Relaxed point defects in ZnBeTe2 (I-42d)

Each is one defect in a periodic cell, named by the atoms that it adds and removes. Nearby atoms may have rearranged, and its site needn't be the most stable one. Unless it was free, the lattice is the bulk crystal's, which may come from another functional.

P in place of one Te atom (Be12PTe23Zn12, charge +1), relaxed in r2SCAN:
48
Lattice="2.9491 -8.8472 -5.8464 2.9491 8.8472 -5.8464 8.8472 -2.9491 5.8464" pbc="T T T"
Zn 5.92 -2.968 -8.755
Te 4.383 -4.584 -7.356
Te 7.367 -1.182 -7.427
Te 4.502 1.347 -7.382
Zn 9.157 -2.588 -6.225
Be 5.694 -6.129 -6.035
Be 5.891 0.008 -5.852
Zn 2.984 2.933 -5.906
Zn 8.85 2.99 -5.78
Be 11.849 0.004 -5.74
Be 5.852 5.952 -5.742
Te 13.095 -4.457 -4.365
Te 4.596 -1.533 -4.427
Te 7.205 1.48 -4.38
Te 4.543 4.417 -4.377
Te 10.482 -1.465 -4.326
P 5.088 -6.843 -4.113
Te 6.801 -4.896 -4.14
Be 5.964 -8.527 -2.991
Zn 3.198 -5.925 -2.987
Zn 2.961 -0.024 -3.019
Be 11.815 -2.957 -2.908
Zn 8.794 0.008 -2.899
Be 5.85 2.936 -2.946
Be 11.816 2.928 -2.914
Zn 8.878 -5.993 -2.832
Be 5.77 -3.015 -2.843
Te 10.314 -10.114 -1.472
Te 10.322 -4.281 -1.482
Te 7.357 -1.692 -1.502
Te 1.511 -1.616 -1.469
Te 4.405 1.568 -1.518
Te 10.313 1.62 -1.467
Te 7.36 4.249 -1.482
Te 7.428 -7.531 -1.303
Te 4.349 -4.222 -1.308
Zn 11.496 5.648 -0.306
Zn 5.884 -0.052 -0.052
Zn 11.767 -5.925 -0.006
Be 8.84 -2.97 -0.022
Be 8.828 2.916 0.003
Te 10.185 -1.485 1.399
Te 7.482 1.446 1.422
Te 10.247 -7.402 1.529
Te 7.546 -4.406 1.497
Te 4.23 -1.37 1.493
Be 8.861 -0.002 2.843
Zn 5.874 -2.905 2.886

P in place of one Te atom (Be32PTe63Zn32, charge -1), relaxed in r2SCAN:
128
Lattice="0 -11.7962 -11.6927 -11.7962 0 -11.6927 11.7962 0 -11.6927" pbc="T T T"
Te -1.43 -10.458 -30.736
Zn -2.922 -8.867 -29.271
Te -4.576 -10.311 -27.773
Te 1.322 -10.313 -27.786
Te -1.32 -7.381 -27.774
Zn 2.945 -11.792 -26.333
Be -5.918 -8.862 -26.281
Be 0.004 -8.851 -26.31
Te -1.482 -10.169 -24.85
Te 4.418 -10.171 -24.851
Te 1.481 -7.526 -24.85
Te -7.408 -10.167 -24.816
Te -4.426 -7.526 -24.841
Te -1.479 -4.269 -24.848
Be -2.955 -8.851 -23.378
Be 2.95 -8.848 -23.382
Zn -5.926 -5.921 -23.368
Zn 0.005 -5.893 -23.392
Be -2.928 -2.925 -23.373
Zn -11.576 -11.611 -23.2
Be -8.989 -9.019 -23.216
Te -1.59 -1.426 -21.953
P -10.111 -10.33 -21.931
Te -4.278 -10.329 -21.925
Te 1.628 -10.329 -21.924
Te 7.537 -10.331 -21.924
Te -7.563 -7.398 -21.919
Te -1.63 -7.367 -21.926
Te 4.271 -7.369 -21.924
Te -4.264 -4.424 -21.929
Te 1.63 -4.421 -21.923
Zn -11.576 -9.039 -20.669
Be -8.991 -11.622 -20.625
Be -2.954 -11.794 -20.459
Zn 5.906 -8.855 -20.477
Zn -5.919 -8.841 -20.47
Zn -0.002 -8.846 -20.471
Be -2.948 -5.892 -20.455
Be 2.948 -5.895 -20.458
Be 8.869 -5.926 -20.466
Zn -5.892 -2.95 -20.467
Zn -0.008 -2.915 -20.477
Be -2.919 -0.005 -20.457
Be -8.848 -5.916 -20.448
Te -7.395 -10.475 -19.038
Te -1.469 -10.476 -19
Te 4.429 -10.476 -18.998
Te -10.344 -7.247 -19.037
Te -4.428 -7.217 -19.005
Te 1.47 -7.222 -18.998
Te 7.368 -7.224 -18.999
Te -7.366 -4.578 -19.003
Te -1.46 -4.574 -19.006
Te 4.427 -4.573 -19.003
Te -4.422 -1.318 -19.003
Te 1.47 -1.276 -19.042
Be -5.92 -11.781 -17.556
Zn -8.844 -8.837 -17.586
Be -11.784 -5.917 -17.551
Zn -2.947 -2.951 -17.554
Zn 2.927 -2.918 -17.585
Be -0.009 0 -17.559
Be 0.001 -11.795 -17.525
Zn 2.945 -8.854 -17.536
Zn -2.952 -8.843 -17.547
Be -5.897 -5.899 -17.535
Be -0.002 -5.898 -17.529
Be 5.893 -5.902 -17.533
Zn -8.841 -2.954 -17.546
Be -5.895 -0.006 -17.53
Te -4.575 -10.321 -16.077
Te 1.321 -10.321 -16.063
Te -7.218 -7.382 -16.084
Te -1.317 -7.385 -16.073
Te 4.573 -7.381 -16.068
Te -10.477 -4.418 -16.078
Te -4.575 -4.419 -16.079
Te 1.33 -4.419 -16.078
Te 7.217 -4.419 -16.077
Te -7.22 -1.48 -16.073
Te -1.318 -1.482 -16.084
Te 4.574 -1.48 -16.089
Zn -2.924 -11.778 -14.595
Be -0.007 -8.853 -14.583
Be -5.893 -8.844 -14.613
Zn -8.841 -5.897 -14.633
Zn -2.946 -5.901 -14.626
Zn 2.927 -5.93 -14.591
Zn 8.848 -5.903 -14.623
Be -5.896 -2.951 -14.609
Be -0.002 -2.954 -14.614
Be -11.786 -2.932 -14.594
Be 5.892 -2.949 -14.611
Zn -8.848 -0.013 -14.59
Zn -2.95 -0.006 -14.634
Te -4.406 -7.535 -13.153
Te -7.377 -4.271 -13.154
Te -1.474 -4.278 -13.151
Te 4.415 -4.277 -13.151
Te -4.415 -1.63 -13.154
Te 1.481 -1.627 -13.16
Te 7.378 -1.628 -13.158
Te -1.438 -10.194 -13.111
Te 1.482 -7.571 -13.115
Te -10.339 -1.601 -13.119
Be -2.918 -8.849 -11.686
Zn -5.892 -5.903 -11.711
Zn -0.011 -5.936 -11.7
Be -2.949 -2.958 -11.689
Be 2.944 -2.954 -11.686
Be -8.847 -2.93 -11.697
Zn -5.92 -0.005 -11.711
Zn -0.002 -0.002 -11.707
Zn 5.905 0.001 -11.7
Te -1.587 -7.415 -10.204
Te -4.266 -4.438 -10.228
Te 1.628 -4.441 -10.236
Te -1.628 -1.471 -10.232
Te 4.269 -1.471 -10.231
Te -7.562 -1.436 -10.236
Zn 0.006 -2.958 -8.785
Zn -5.926 -2.928 -8.807
Be 2.95 -0.003 -8.761
Te -1.467 -4.581 -7.31
Te -4.439 -1.321 -7.316
Te 1.468 -1.323 -7.305
Zn -2.951 -2.948 -5.863
Te -1.324 -1.481 -4.383
